Relaxed structures: Sb(0001) on LiTaO3(11−20) (lithium niobate structure)

The metal film is strained to fit the substrate, and the learned potential PET-MAD placed it. DFT then relaxed the substrate's upper half and the film's two nearest planes, with the rest of the film rigid.

The strained film alone (48 Sb atoms), relaxed in r2SCAN+rVV10:
48
Lattice="-7.4793 0 0 -1.4441 -16.3048 0 0 0 33.6308" pbc="T T F"
Sb -7.503 -16.152 18.74
Sb -3.599 -14.129 18.745
Sb -7.158 -12.105 18.732
Sb -3.231 -10.062 18.719
Sb -6.791 -8.015 18.715
Sb -2.866 -5.973 18.718
Sb -6.418 -3.934 18.715
Sb -2.501 -1.888 18.719
Sb -2.483 -16.236 20.294
Sb -6.048 -14.196 20.31
Sb -2.131 -12.162 20.295
Sb -5.69 -10.126 20.275
Sb -1.769 -8.088 20.271
Sb -5.324 -6.047 20.272
Sb -1.399 -4.006 20.27
Sb -4.955 -1.969 20.28
Sb -8.418 -14.406 22.807
Sb -4.498 -12.368 22.807
Sb -8.057 -10.33 22.807
Sb -4.137 -8.292 22.807
Sb -7.696 -6.254 22.807
Sb -3.776 -4.216 22.807
Sb -7.335 -2.178 22.807
Sb -3.415 -0.139 22.807
Sb -3.432 -14.406 24.318
Sb -6.991 -12.368 24.318
Sb -3.071 -10.33 24.318
Sb -6.63 -8.292 24.318
Sb -2.71 -6.254 24.318
Sb -6.269 -4.216 24.318
Sb -2.349 -2.178 24.318
Sb -5.908 -0.139 24.318
Sb -5.925 -14.406 26.589
Sb -2.005 -12.368 26.589
Sb -5.564 -10.33 26.589
Sb -1.644 -8.292 26.589
Sb -5.203 -6.254 26.589
Sb -1.283 -4.216 26.589
Sb -4.842 -2.178 26.589
Sb -0.922 -0.139 26.589
Sb -8.418 -14.406 28.099
Sb -4.498 -12.368 28.099
Sb -8.057 -10.33 28.099
Sb -4.137 -8.292 28.099
Sb -7.696 -6.254 28.099
Sb -3.776 -4.216 28.099
Sb -7.335 -2.178 28.099
Sb -3.415 -0.139 28.099

The substrate's slab alone (24 Li, 72 O and 24 Ta atoms), relaxed in r2SCAN+rVV10:
120
Lattice="-7.4793 0 0 -1.4441 -16.3048 0 0 0 33.6308" pbc="T T F"
Li -7.665 -12.388 5.5
Li -7.184 -6.953 5.5
Li -6.702 -1.518 5.5
O -6.91 -16.159 5.868
O -6.428 -10.723 5.868
O -5.947 -5.289 5.868
O -8.649 -13.94 6.185
O -8.168 -8.505 6.185
O -7.687 -3.07 6.185
O -1.536 -11.419 6.548
O -1.054 -5.984 6.548
O -0.573 -0.55 6.548
Ta -8.109 -15.585 7.097
O -4.186 -12.823 7.128
Ta -7.628 -10.15 7.097
O -3.704 -7.388 7.128
Ta -7.146 -4.715 7.097
O -3.223 -1.953 7.128
Li -4.997 -11.136 7.16
Li -4.516 -5.701 7.16
Li -4.035 -0.266 7.16
Ta -2.41 -12.964 7.436
Ta -1.928 -7.529 7.436
Ta -1.447 -2.094 7.436
O -2.356 -14.774 8.319
O -6.76 -11.593 8.332
O -1.874 -9.339 8.319
O -6.279 -6.158 8.332
O -1.393 -3.904 8.319
O -5.798 -0.723 8.332
Li -5.741 -13.279 8.436
Li -5.259 -7.844 8.436
Li -4.778 -2.409 8.436
O -7.192 -14.503 8.541
O -6.71 -9.068 8.541
O -6.229 -3.633 8.541
O -2.088 -12.131 9.078
O -1.607 -6.696 9.078
O -1.125 -1.261 9.078
O -4.853 -15.827 9.152
O -4.372 -10.392 9.152
O -3.891 -4.957 9.152
Ta -6.779 -16.012 9.916
Ta -3.113 -15.776 9.919
Ta -6.298 -10.577 9.916
Ta -2.632 -10.341 9.919
Ta -5.816 -5.142 9.916
Ta -2.151 -4.906 9.919
Li -8.604 -13.623 9.97
Li -8.123 -8.188 9.97
Li -7.641 -2.754 9.97
O -8.581 -15.787 10.551
O -8.1 -10.352 10.551
O -7.619 -4.917 10.551
O -3.24 -14.126 10.812
O -2.759 -8.691 10.812
O -2.277 -3.256 10.812
O -5.911 -12.138 10.91
O -5.43 -6.703 10.91
O -4.948 -1.268 10.91
O -6.126 -14.891 11.465
O -3.079 -11.374 11.517
O -5.645 -9.456 11.465
O -2.598 -5.939 11.518
O -5.164 -4.021 11.465
O -2.116 -0.504 11.518
O -8.327 -13.051 11.838
O -7.846 -7.616 11.838
O -7.365 -2.181 11.838
Li -4.86 -11.042 12.31
Li -4.378 -5.607 12.31
Li -3.897 -0.172 12.31
Li -8.355 -10.904 12.387
Li -7.874 -5.468 12.387
Li -7.392 -0.034 12.387
Ta -6.536 -13.374 12.514
Ta -2.8 -13.06 12.47
Ta -6.055 -7.939 12.514
Ta -2.318 -7.625 12.47
Ta -5.574 -2.504 12.514
Ta -1.837 -2.19 12.47
O -4.61 -13.105 13.117
O -4.128 -7.67 13.117
O -3.647 -2.235 13.117
O -2.352 -14.854 13.286
O -6.66 -11.449 13.346
O -1.871 -9.42 13.286
O -6.179 -6.014 13.346
O -1.39 -3.985 13.286
O -5.697 -0.58 13.346
O -2.184 -12.046 13.992
O -1.703 -6.611 13.992
O -1.221 -1.176 13.992
O -7.033 -14.178 14.15
O -6.552 -8.743 14.15
O -6.07 -3.308 14.15
O -4.818 -15.644 14.923
Ta -2.852 -15.571 14.927
O -4.337 -10.209 14.923
Ta -2.37 -10.136 14.927
O -3.855 -4.774 14.923
Ta -1.889 -4.701 14.927
Ta -6.77 -16.183 15.025
Ta -6.289 -10.748 15.025
Ta -5.808 -5.314 15.025
Li -8.601 -13.117 15.247
Li -8.12 -7.682 15.247
Li -7.639 -2.247 15.247
Li -4.684 -13.471 15.277
Li -4.203 -8.036 15.277
Li -3.721 -2.601 15.277
O -8.59 -16.071 15.698
O -8.108 -10.636 15.698
O -7.627 -5.201 15.698
O -2.848 -13.998 15.827
O -2.366 -8.563 15.827
O -1.885 -3.128 15.827
O -5.877 -12.212 15.951
O -5.395 -6.777 15.951
O -4.914 -1.342 15.951

The strained film alone (48 Sb atoms), relaxed in r2SCAN+rVV10:
48
Lattice="-7.4793 0 0 -1.4441 -16.3048 0 0 0 33.6308" pbc="T T F"
Sb -8.04 -16.024 17.501
Sb -4.12 -13.986 17.501
Sb -7.679 -11.948 17.501
Sb -3.759 -9.909 17.501
Sb -7.318 -7.871 17.501
Sb -3.397 -5.833 17.501
Sb -6.957 -3.795 17.501
Sb -3.037 -1.757 17.501
Sb -3.012 -16.092 19.069
Sb -6.571 -14.054 19.069
Sb -2.651 -12.016 19.069
Sb -6.21 -9.978 19.069
Sb -2.289 -7.94 19.069
Sb -5.849 -5.902 19.069
Sb -1.929 -3.864 19.069
Sb -5.488 -1.826 19.069
Sb -5.394 -16.293 21.663
Sb -1.474 -14.255 21.663
Sb -5.034 -12.217 21.663
Sb -1.113 -10.179 21.663
Sb -4.673 -8.141 21.663
Sb -0.752 -6.103 21.663
Sb -4.312 -4.064 21.663
Sb -0.391 -2.026 21.663
Sb -7.888 -16.293 23.173
Sb -3.968 -14.255 23.173
Sb -7.527 -12.217 23.173
Sb -3.607 -10.179 23.173
Sb -7.166 -8.141 23.173
Sb -3.245 -6.103 23.173
Sb -6.805 -4.064 23.173
Sb -2.884 -2.026 23.173
Sb -2.902 -16.293 25.444
Sb -6.461 -14.255 25.444
Sb -2.541 -12.217 25.444
Sb -6.1 -10.179 25.444
Sb -2.179 -8.141 25.444
Sb -5.739 -6.103 25.444
Sb -1.818 -4.064 25.444
Sb -5.378 -2.026 25.444
Sb -5.394 -16.293 26.954
Sb -1.474 -14.255 26.954
Sb -5.034 -12.217 26.954
Sb -1.113 -10.179 26.954
Sb -4.673 -8.141 26.954
Sb -0.752 -6.103 26.954
Sb -4.312 -4.064 26.954
Sb -0.391 -2.026 26.954
